Relaxed structures: Pnma Ca3SiO(100) on P42/mnm SnO2(110)

1 cell of Ca3SiO(100) on 3 of SnO2(110), with [001] along [1-10]; the film is strained by +2.6% and +1.0% in the plane and −0.5% along its normal. The learned potential PET-MAD placed the film on the substrate, for up to three pairs of terminations. DFT then relaxed up to 6 Å on each side of the interface, with the rest of the substrate held and the rest of the film rigid, and the same atoms of each slab alone.

The interface (42 Ca, 86 O, 14 Si and 36 Sn atoms), relaxed in r2SCAN+rVV10:
178
Lattice="0 6.7203 0 -9.6145 0 0 0 0 57.6" pbc="T T F"
O -6.411 0 7.287
O -3.206 0 7.287
O -0.001 0 7.287
O -8.012 2.111 8.461
O -4.807 2.111 8.461
O -1.602 2.111 8.461
O -8.013 4.6 8.458
O -4.808 4.6 8.458
O -1.603 4.6 8.458
Sn -8.012 6.716 8.453
Sn -4.808 6.716 8.453
Sn -1.603 6.716 8.453
Sn -6.411 3.356 8.723
Sn -3.206 3.356 8.723
Sn -0.001 3.356 8.723
O -9.613 6.716 9.9
O -6.408 6.716 9.9
O -3.203 6.716 9.9
O -6.41 3.359 10.716
O -3.205 3.359 10.716
O -0.001 3.359 10.716
Sn -6.41 6.718 11.947
Sn -3.205 6.718 11.947
Sn 0 6.718 11.947
O -8.012 1.313 11.994
O -4.807 1.313 11.994
O -1.602 1.313 11.994
Sn -8.012 3.358 12.036
Sn -4.808 3.358 12.036
Sn -1.603 3.358 12.036
O -8.012 5.403 11.995
O -4.807 5.403 11.995
O -1.603 5.403 11.995
O -6.41 3.36 13.293
O -3.205 3.36 13.293
O 0 3.36 13.293
O -6.41 0 14.041
O -3.205 0 14.041
O 0 0 14.041
Sn -8.012 0 15.347
Sn -4.807 0 15.347
Sn -1.602 0 15.347
O -8.012 2.054 15.347
O -4.807 2.054 15.347
O -1.602 2.054 15.347
Sn -6.41 3.36 15.347
Sn -3.205 3.36 15.347
Sn 0 3.36 15.347
O -8.012 4.666 15.347
O -4.807 4.666 15.347
O -1.602 4.666 15.347
O -6.41 0 16.653
O -3.205 0 16.653
O 0 0 16.653
O -6.41 3.36 17.401
O -3.205 3.36 17.401
O 0 3.36 17.401
Sn -6.41 0 18.707
Sn -3.205 0 18.707
Sn 0 0 18.707
O -8.012 1.306 18.707
O -4.807 1.306 18.707
O -1.602 1.306 18.707
Sn -8.012 3.36 18.707
Sn -4.807 3.36 18.707
Sn -1.602 3.36 18.707
O -8.012 5.414 18.707
O -4.807 5.414 18.707
O -1.602 5.414 18.707
O -6.41 3.36 20.013
O -3.205 3.36 20.013
O 0 3.36 20.013
O -6.41 0 20.761
O -3.205 0 20.761
O 0 0 20.761
Sn -1.604 0.006 21.997
Sn -7.954 0.004 22.095
Sn -4.867 0.004 22.101
O -8.019 2.064 22.075
O -4.802 2.064 22.075
O -1.604 2.063 22.128
Sn -9.604 3.365 22.054
Sn -6.411 3.356 22.092
Sn -3.218 3.365 22.054
O -8.011 4.663 22.095
O -4.81 4.663 22.097
O -1.604 4.668 22.13
O 0 0.006 23.344
O -6.413 0.03 23.402
O -3.208 0.007 23.352
O -9.557 3.357 24.133
O -3.265 3.356 24.135
O -6.41 3.321 24.197
Sn -1.605 3.317 25.343
Sn -9.589 6.673 25.31
Sn -3.235 6.684 25.325
O -1.598 1.25 25.525
Sn -8 3.406 25.517
Sn -4.822 3.416 25.518
O -1.604 5.409 25.538
O -7.998 5.458 25.709
O -4.83 5.465 25.711
O -8.115 1.307 25.914
O -4.721 1.316 25.913
Sn -6.418 6.671 26.523
O -3.087 3.406 26.77
O -0.118 3.404 26.76
O -6.414 3.393 26.88
Ca -8.989 1.761 28.103
Ca -3.922 1.804 28.112
Ca -1.577 4.206 28.469
Si -6.457 0.335 29.24
Ca -6.472 3.725 29.152
Si -1.653 0.437 29.539
O -8.86 3.599 29.482
O -4.135 3.591 29.495
Ca -4.056 5.5 30.643
Ca -8.867 5.501 30.671
Ca -9.156 2.25 31.193
Ca -3.815 2.248 31.198
O -8.878 0.284 32.619
O -4.076 0.283 32.621
Ca -6.476 0.456 32.578
Ca -1.671 0.027 32.656
Si -6.487 3.605 32.67
Si -1.674 3.664 32.854
Ca -8.701 5.226 34.198
Ca -4.252 5.226 34.193
Ca -9.068 1.87 34.342
Ca -3.89 1.863 34.342
Si -6.487 0.255 35.887
Si -1.677 0.267 35.945
Ca -6.479 3.376 35.921
O -8.885 3.621 35.918
O -4.08 3.622 35.917
Ca -1.68 3.867 35.916
Ca -8.704 5.375 37.497
Ca -4.267 5.381 37.494
Ca -9.066 2.018 37.638
Ca -3.9 2.016 37.641
Ca -1.671 0.015 39.208
O -8.888 0.262 39.216
O -4.078 0.261 39.216
Ca -6.487 0.506 39.227
Si -6.484 3.628 39.187
Si -1.678 3.614 39.242
Ca -8.701 5.226 40.795
Ca -4.252 5.226 40.79
Ca -9.068 1.87 40.938
Ca -3.89 1.863 40.939
Si -6.487 0.255 42.484
Si -1.677 0.267 42.542
Ca -6.479 3.376 42.518
O -8.885 3.621 42.515
O -4.08 3.622 42.514
Ca -1.68 3.867 42.513
Ca -8.704 5.375 44.094
Ca -4.267 5.381 44.091
Ca -9.066 2.018 44.235
Ca -3.9 2.016 44.237
Si -6.488 3.592 45.729
Ca -1.678 0.085 45.796
O -8.888 0.257 45.782
O -4.089 0.258 45.782
Ca -6.486 0.506 45.78
Si -1.682 3.581 45.806
Ca -8.748 5.102 47.199
Ca -4.223 5.101 47.197
Ca -8.99 1.73 47.734
Ca -3.982 1.73 47.734
Si -6.49 0.107 48.897
Si -1.683 0.061 48.952
Ca -1.682 3.66 48.981
Ca -6.489 3.42 49.07
O -8.868 3.773 49.063
O -4.112 3.773 49.062
Ca -8.867 5.716 50.294
Ca -4.117 5.717 50.294

The strained slab of Pnma Ca3SiO(100) alone (42 Ca, 14 O and 14 Si atoms), relaxed in r2SCAN+rVV10:
70
Lattice="0 6.7203 0 -9.6145 0 0 0 0 35.84" pbc="T T F"
Ca -8.93 1.542 6.836
Ca -4.082 1.542 6.836
O -8.927 3.491 8.063
O -4.085 3.492 8.063
Ca -6.507 3.646 8.129
Ca -1.7 3.82 8.071
Si -6.506 0.488 8.182
Si -1.699 0.452 8.21
Ca -8.835 5.531 9.41
Ca -4.178 5.532 9.408
Ca -9.007 2.182 9.921
Ca -4.004 2.183 9.921
O -8.914 0.302 11.345
O -4.096 0.302 11.345
Ca -6.505 0.457 11.342
Si -6.505 3.711 11.311
Ca -1.696 0.09 11.35
Si -1.698 3.695 11.382
Ca -8.725 5.267 12.902
Ca -4.276 5.267 12.898
Ca -9.092 1.911 13.046
Ca -3.914 1.904 13.047
Si -6.511 0.296 14.592
Si -1.701 0.308 14.649
Ca -6.503 3.417 14.625
O -8.909 3.662 14.623
O -4.104 3.663 14.622
Ca -1.704 3.908 14.621
Ca -8.728 5.416 16.201
Ca -4.291 5.423 16.199
Ca -9.091 2.059 16.342
Ca -3.924 2.057 16.345
Ca -1.695 0.056 17.912
O -8.912 0.302 17.921
O -4.102 0.302 17.921
Ca -6.511 0.547 17.931
Si -6.508 3.669 17.892
Si -1.702 3.655 17.947
Ca -8.725 5.267 19.499
Ca -4.276 5.267 19.495
Ca -9.092 1.911 19.643
Ca -3.914 1.904 19.644
Si -6.511 0.296 21.189
Si -1.701 0.308 21.246
Ca -6.503 3.417 21.222
O -8.909 3.662 21.219
O -4.104 3.663 21.219
Ca -1.704 3.908 21.218
Ca -8.728 5.416 22.798
Ca -4.291 5.423 22.796
Ca -9.091 2.059 22.939
Ca -3.924 2.057 22.942
Si -6.512 3.633 24.433
Ca -1.702 0.126 24.5
O -8.912 0.298 24.486
O -4.113 0.299 24.487
Ca -6.51 0.547 24.485
Si -1.706 3.622 24.511
Ca -8.772 5.143 25.903
Ca -4.247 5.142 25.902
Ca -9.014 1.77 26.438
Ca -4.006 1.771 26.439
Si -6.514 0.148 27.602
Si -1.707 0.102 27.656
Ca -1.706 3.701 27.685
Ca -6.513 3.461 27.774
O -8.892 3.814 27.767
O -4.136 3.814 27.767
Ca -8.891 5.757 28.998
Ca -4.141 5.758 28.998

The interface (42 Ca, 86 O, 14 Si and 36 Sn atoms), relaxed in r2SCAN+rVV10:
178
Lattice="0 6.7203 0 -9.6145 0 0 0 0 57.6" pbc="T T F"
O -6.411 0 7.275
O -3.206 0 7.275
O -0.001 0 7.275
O -8.012 2.111 8.448
O -4.807 2.111 8.448
O -1.602 2.111 8.448
O -8.013 4.6 8.445
O -4.808 4.6 8.445
O -1.603 4.6 8.445
Sn -8.012 6.716 8.44
Sn -4.808 6.716 8.44
Sn -1.603 6.716 8.44
Sn -6.411 3.356 8.711
Sn -3.206 3.356 8.711
Sn -0.001 3.356 8.711
O -9.613 6.716 9.888
O -6.408 6.716 9.888
O -3.203 6.716 9.888
O -6.41 3.359 10.704
O -3.205 3.359 10.704
O -0.001 3.359 10.704
Sn -6.41 6.718 11.934
Sn -3.205 6.718 11.934
Sn 0 6.718 11.934
O -8.012 1.313 11.981
O -4.807 1.313 11.981
O -1.602 1.313 11.981
Sn -8.012 3.358 12.024
Sn -4.808 3.358 12.024
Sn -1.603 3.358 12.024
O -8.012 5.403 11.982
O -4.807 5.403 11.982
O -1.603 5.403 11.982
O -6.41 3.36 13.28
O -3.205 3.36 13.28
O 0 3.36 13.28
O -6.41 0 14.028
O -3.205 0 14.028
O 0 0 14.028
Sn -8.012 0 15.334
Sn -4.807 0 15.334
Sn -1.602 0 15.334
O -8.012 2.054 15.334
O -4.807 2.054 15.334
O -1.602 2.054 15.334
Sn -6.41 3.36 15.334
Sn -3.205 3.36 15.334
Sn 0 3.36 15.334
O -8.012 4.666 15.334
O -4.807 4.666 15.334
O -1.602 4.666 15.334
O -6.41 0 16.64
O -3.205 0 16.64
O 0 0 16.64
O -6.41 3.36 17.388
O -3.205 3.36 17.388
O 0 3.36 17.388
Sn -6.41 0 18.695
Sn -3.205 0 18.695
Sn 0 0 18.695
O -8.012 1.306 18.695
O -4.807 1.306 18.695
O -1.602 1.306 18.695
Sn -8.012 3.36 18.695
Sn -4.807 3.36 18.695
Sn -1.602 3.36 18.695
O -8.012 5.414 18.695
O -4.807 5.414 18.695
O -1.602 5.414 18.695
O -6.41 3.36 20.001
O -3.205 3.36 20.001
O 0 3.36 20.001
O -6.41 0 20.748
O -3.205 0 20.748
O 0 0 20.748
Sn -6.398 3.358 22.043
Sn -0.012 3.358 22.043
Sn -8.012 6.717 21.984
O -8.012 2.055 22.119
O -4.806 2.061 22.086
O -1.604 2.061 22.085
Sn -3.204 3.368 22.082
O -8.012 4.66 22.117
O -4.813 4.659 22.062
O -1.596 4.66 22.062
Sn -4.749 6.719 22.086
Sn -1.661 6.72 22.085
O -6.409 6.717 23.34
O 0 6.717 23.338
O -3.204 6.695 23.387
O -6.349 3.367 24.123
O -0.057 3.367 24.124
O -3.205 3.408 24.188
Sn -6.382 0.05 25.309
Sn -0.027 0.052 25.305
Sn -8.01 3.413 25.335
O -8.012 1.321 25.532
Sn -4.793 3.317 25.51
Sn -1.615 3.319 25.509
O -8.013 5.479 25.52
O -4.79 1.266 25.709
O -1.618 1.268 25.709
O -4.899 5.418 25.906
O -1.507 5.419 25.906
Sn -3.202 0.06 26.524
O -9.495 3.325 26.755
O -6.528 3.324 26.759
O -3.203 3.333 26.871
Ca -5.733 4.949 28.095
Ca -0.655 4.96 28.093
Ca -8.021 2.51 28.464
Ca -3.19 2.99 29.144
Si -3.193 6.393 29.256
O -5.548 3.136 29.48
O -0.816 3.133 29.477
Si -8 6.298 29.557
Ca -5.605 1.27 30.72
Ca -0.779 1.269 30.727
Ca -5.88 4.516 31.142
Ca -0.494 4.515 31.142
Ca -3.188 6.281 32.563
O -5.584 6.419 32.636
O -0.793 6.419 32.636
Si -3.187 3.086 32.703
Ca -7.996 6.703 32.69
Si -7.995 3.033 32.828
Ca -5.768 4.723 34.212
Ca -0.603 4.723 34.216
Ca -5.406 1.361 34.361
Ca -0.969 1.367 34.36
Ca -7.995 2.873 35.939
O -5.596 3.119 35.936
O -0.786 3.119 35.937
Ca -3.195 3.364 35.935
Si -8.002 6.473 35.906
Si -3.193 6.484 35.963
Ca -5.783 4.879 37.513
Ca -0.605 4.872 37.515
Ca -5.416 1.513 37.659
Ca -0.968 1.515 37.656
Ca -8.002 0.004 39.245
Si -8 3.125 39.206
Ca -3.187 6.233 39.226
O -5.593 6.479 39.235
O -0.789 6.479 39.235
Si -3.193 3.112 39.261
Ca -5.768 4.723 40.809
Ca -0.603 4.723 40.813
Ca -5.406 1.361 40.958
Ca -0.969 1.367 40.957
Ca -7.995 2.873 42.536
O -5.596 3.119 42.533
O -0.786 3.119 42.533
Ca -3.195 3.364 42.532
Si -8.002 6.473 42.503
Si -3.193 6.484 42.56
Ca -5.783 4.879 44.11
Ca -0.605 4.872 44.112
Ca -5.416 1.513 44.256
Ca -0.968 1.515 44.253
Si -8.005 3.173 45.808
Si -3.198 3.155 45.805
Ca -3.193 6.217 45.784
O -5.598 6.498 45.796
O -0.795 6.497 45.796
Ca -8.002 6.666 45.83
Ca -5.423 1.575 47.305
Ca -0.967 1.575 47.304
Ca -5.707 4.931 47.667
Ca -0.678 4.93 47.667
Si -3.196 6.58 48.925
Ca -8.003 3.054 49.044
Si -8.005 6.634 48.968
O -5.58 2.921 49.13
O -0.822 2.922 49.131
Ca -3.196 3.341 49.173
Ca -5.577 0.955 50.341
Ca -0.817 0.954 50.341

The strained slab of Pnma Ca3SiO(100) alone (42 Ca, 14 O and 14 Si atoms), relaxed in r2SCAN+rVV10:
70
Lattice="0 6.7203 0 -9.6145 0 0 0 0 35.84" pbc="T T F"
Ca -5.604 5.262 6.804
Ca -0.765 5.263 6.806
Ca -7.992 2.918 8.002
O -5.603 3.289 8.02
O -0.766 3.289 8.021
Ca -3.184 3.103 8.086
Si -7.991 6.333 8.197
Si -3.185 6.295 8.184
Ca -5.515 1.281 9.479
Ca -0.853 1.281 9.478
Ca -5.701 4.619 9.839
Ca -0.667 4.618 9.842
Si -7.99 3.043 11.328
Si -3.184 3.022 11.319
Ca -3.181 6.293 11.325
O -5.588 6.43 11.346
O -0.777 6.43 11.347
Ca -7.991 6.668 11.363
Ca -5.761 4.695 12.897
Ca -0.596 4.695 12.902
Ca -5.399 1.333 13.046
Ca -0.962 1.339 13.045
Ca -7.988 2.845 14.624
O -5.589 3.091 14.621
O -0.779 3.091 14.622
Ca -3.188 3.336 14.62
Si -7.995 6.444 14.591
Si -3.186 6.456 14.649
Ca -0.598 4.844 16.2
Ca -5.776 4.851 16.198
Ca -5.409 1.485 16.344
Ca -0.961 1.487 16.342
Si -7.993 3.097 17.891
Si -3.186 3.084 17.946
Ca -3.18 6.205 17.911
O -5.586 6.451 17.92
O -0.782 6.451 17.92
Ca -7.995 6.696 17.93
Ca -5.761 4.695 19.494
Ca -0.596 4.695 19.498
Ca -5.399 1.333 19.643
Ca -0.962 1.339 19.642
Ca -7.988 2.845 21.221
O -5.589 3.091 21.218
O -0.779 3.091 21.219
Ca -3.188 3.336 21.217
Si -7.995 6.444 21.188
Si -3.186 6.456 21.245
Ca -0.598 4.844 22.797
Ca -5.776 4.851 22.795
Ca -5.409 1.485 22.941
Ca -0.961 1.487 22.939
Si -7.998 3.145 24.494
Si -3.191 3.127 24.491
Ca -3.186 6.189 24.469
O -5.591 6.47 24.482
O -0.789 6.469 24.481
Ca -7.995 6.638 24.515
Ca -5.416 1.547 25.99
Ca -0.961 1.547 25.989
Ca -5.7 4.903 26.352
Ca -0.672 4.902 26.352
Si -3.189 6.552 27.61
Ca -7.996 3.026 27.73
Si -7.998 6.606 27.653
O -5.573 2.893 27.816
O -0.815 2.894 27.816
Ca -3.189 3.313 27.858
Ca -5.57 0.927 29.026
Ca -0.81 0.926 29.026

The interface (42 Ca, 86 O, 14 Si and 36 Sn atoms), relaxed in r2SCAN+rVV10:
178
Lattice="0 6.7203 0 -9.6145 0 0 0 0 57.6" pbc="T T F"
O -6.411 0 7.3
O -3.206 0 7.3
O -0.001 0 7.3
O -8.012 2.111 8.473
O -4.807 2.111 8.473
O -1.602 2.111 8.473
O -8.013 4.6 8.47
O -4.808 4.6 8.47
O -1.603 4.6 8.47
Sn -8.012 6.716 8.465
Sn -4.808 6.716 8.465
Sn -1.603 6.716 8.465
Sn -6.411 3.356 8.736
Sn -3.206 3.356 8.736
Sn -0.001 3.356 8.736
O -9.613 6.716 9.913
O -6.408 6.716 9.913
O -3.203 6.716 9.913
O -6.41 3.359 10.729
O -3.205 3.359 10.729
O -0.001 3.359 10.729
O -8.012 1.313 12.006
O -4.807 1.313 12.006
O -1.602 1.313 12.006
Sn -8.012 3.358 12.049
Sn -4.808 3.358 12.049
Sn -1.603 3.358 12.049
O -8.012 5.403 12.007
O -4.807 5.403 12.007
O -1.603 5.403 12.007
Sn -6.41 6.718 11.959
Sn -3.205 6.718 11.959
Sn 0 6.718 11.959
O -6.41 3.36 13.305
O -3.205 3.36 13.305
O 0 3.36 13.305
O -6.41 0 14.053
O -3.205 0 14.053
O 0 0 14.053
Sn -8.012 0 15.359
Sn -4.807 0 15.359
Sn -1.602 0 15.359
O -8.012 2.054 15.359
O -4.807 2.054 15.359
O -1.602 2.054 15.359
Sn -6.41 3.36 15.359
Sn -3.205 3.36 15.359
Sn 0 3.36 15.359
O -8.012 4.666 15.359
O -4.807 4.666 15.359
O -1.602 4.666 15.359
O -6.41 0 16.665
O -3.205 0 16.665
O 0 0 16.665
O -6.41 3.36 17.413
O -3.205 3.36 17.413
O 0 3.36 17.413
Sn -6.41 0 18.719
Sn -3.205 0 18.719
Sn 0 0 18.719
O -8.012 1.306 18.719
O -4.807 1.306 18.719
O -1.602 1.306 18.719
Sn -8.012 3.36 18.719
Sn -4.807 3.36 18.719
Sn -1.602 3.36 18.719
O -8.012 5.414 18.719
O -4.807 5.414 18.719
O -1.602 5.414 18.719
O -6.41 3.36 20.026
O -3.205 3.36 20.026
O 0 3.36 20.026
O -6.41 0 20.774
O -3.205 0 20.774
O 0 0 20.774
Sn -4.809 0.001 22
Sn -8.072 0 22.113
O -8.008 2.061 22.111
O -4.811 2.058 22.138
O -1.603 2.059 22.099
Sn -6.42 3.365 22.078
Sn -3.195 3.358 22.078
Sn 0 3.361 22.115
O -8.013 4.662 22.094
O -4.804 4.664 22.135
O -1.605 4.659 22.104
Sn -1.542 6.719 22.105
O -6.411 6.718 23.348
O -3.203 6.715 23.334
O -0.003 6.718 23.429
O -3.154 3.331 24.167
O -9.613 3.368 24.224
O -6.459 3.41 24.168
Sn -3.192 0.077 25.287
Sn -6.418 6.667 25.312
Sn -4.809 3.371 25.41
O -4.828 1.293 25.476
Sn -1.596 3.319 25.55
O -4.774 5.449 25.513
Sn -8.014 3.41 25.553
O -1.596 1.272 25.717
O -8.013 5.455 25.728
O -7.947 1.295 25.843
O -1.687 5.434 25.849
Sn -0.005 6.716 26.412
O -6.298 3.27 26.823
O -3.309 3.431 26.817
O -0.001 3.365 26.895
Ca -2.529 5.261 28.035
Ca -7.199 1.512 28.061
Ca -4.728 3.206 28.727
Si -0.027 0.002 29.201
Ca -0.046 3.412 29.171
Si -4.808 0.061 29.427
O -7.324 3.203 29.498
O -2.431 3.519 29.483
Ca -7.088 5.146 30.567
Ca -2.417 1.612 30.715
Ca -2.726 4.887 31.126
Ca -7.251 1.882 31.205
Ca -0.046 6.486 32.548
Ca -4.868 0.176 32.634
O -7.283 6.691 32.606
O -2.448 6.678 32.611
Si -4.875 3.311 32.729
Si -0.095 3.311 32.679
Ca -7.09 4.937 34.177
Ca -2.641 4.938 34.172
Ca -7.457 1.581 34.321
Ca -2.279 1.575 34.322
Ca -4.868 3.087 35.9
O -7.274 3.333 35.897
O -2.469 3.333 35.896
Ca -0.069 3.579 35.895
Si -4.876 6.687 35.866
Si -0.066 6.699 35.924
Ca -7.093 5.086 37.476
Ca -2.656 5.093 37.473
Ca -7.455 1.73 37.617
Ca -2.289 1.728 37.62
Ca -4.876 0.218 39.206
Si -4.873 3.34 39.166
Si -0.067 3.326 39.221
Ca -0.06 6.448 39.187
O -7.276 6.694 39.195
O -2.466 6.693 39.195
Ca -7.09 4.937 40.774
Ca -2.641 4.938 40.769
Ca -7.457 1.581 40.918
Ca -2.279 1.575 40.918
Ca -4.868 3.087 42.497
O -7.274 3.333 42.494
O -2.469 3.333 42.493
Ca -0.069 3.579 42.492
Si -4.876 6.687 42.463
Si -0.066 6.699 42.521
Ca -7.093 5.086 44.072
Ca -2.656 5.093 44.07
Ca -7.455 1.73 44.214
Ca -2.289 1.728 44.216
O -2.476 6.688 45.748
Ca -4.885 0.206 45.774
Si -4.837 3.347 45.752
Si -0.052 3.322 45.801
Ca -0.067 6.455 45.758
O -7.283 6.707 45.752
Ca -7.128 4.883 47.206
Ca -2.301 1.702 47.28
Ca -2.623 5.051 47.58
Ca -7.434 1.548 47.683
Si -0.121 6.638 48.915
Si -4.918 6.704 48.907
O -2.498 2.999 49.116
Ca -4.897 3.182 49.056
Ca -0.115 3.472 49.076
O -7.299 3.619 49.088
Ca -2.491 1.002 50.297
Ca -7.282 5.597 50.267

The strained slab of Pnma Ca3SiO(100) alone (42 Ca, 14 O and 14 Si atoms), relaxed in r2SCAN+rVV10:
70
Lattice="0 6.7203 0 -9.6145 0 0 0 0 35.84" pbc="T T F"
Ca -7.28 1.057 6.837
Ca -2.465 5.651 6.807
O -7.263 3.04 8.022
Ca -4.84 3.239 8.031
Ca -0.054 3.419 8.043
O -2.451 3.654 7.997
Si -4.841 0.015 8.186
Si -0.048 6.682 8.193
Ca -7.17 5.097 9.436
Ca -2.369 1.612 9.526
Ca -2.567 4.943 9.825
Ca -7.361 1.782 9.894
Si -4.876 3.338 11.299
Si -0.089 3.316 11.338
Ca -0.05 6.499 11.335
Ca -4.866 0.166 11.351
O -7.272 6.672 11.353
O -2.461 6.697 11.356
Ca -7.091 4.936 12.902
Ca -2.641 4.936 12.897
Ca -7.457 1.58 13.046
Ca -2.279 1.573 13.046
Ca -4.868 3.086 14.625
O -7.274 3.331 14.622
O -2.469 3.332 14.621
Ca -0.069 3.577 14.62
Si -4.876 6.685 14.591
Si -0.066 6.697 14.649
Ca -7.093 5.085 16.201
Ca -2.656 5.091 16.198
Ca -7.456 1.728 16.342
Ca -2.289 1.726 16.344
Ca -4.876 0.217 17.93
Si -4.873 3.338 17.891
Si -0.067 3.324 17.946
Ca -0.061 6.446 17.911
O -7.277 6.692 17.92
O -2.467 6.691 17.92
Ca -7.091 4.936 19.499
Ca -2.641 4.936 19.494
Ca -7.457 1.58 19.642
Ca -2.279 1.573 19.643
Ca -4.868 3.086 21.222
O -7.274 3.331 21.219
O -2.469 3.332 21.218
Ca -0.069 3.577 21.217
Si -4.876 6.685 21.188
Si -0.066 6.697 21.246
Ca -7.093 5.085 22.797
Ca -2.656 5.091 22.795
Ca -7.456 1.728 22.939
Ca -2.289 1.726 22.941
Ca -4.885 0.205 24.499
Si -4.837 3.345 24.477
Si -0.052 3.32 24.525
Ca -0.068 6.453 24.483
O -7.283 6.706 24.477
O -2.476 6.686 24.473
Ca -7.128 4.882 25.931
Ca -2.301 1.7 26.005
Ca -2.623 5.049 26.305
Ca -7.435 1.546 26.408
Si -0.122 6.636 27.64
Si -4.918 6.702 27.632
O -2.499 2.997 27.841
Ca -4.897 3.18 27.781
Ca -0.115 3.47 27.8
O -7.299 3.617 27.813
Ca -2.491 1 29.022
Ca -7.282 5.595 28.991
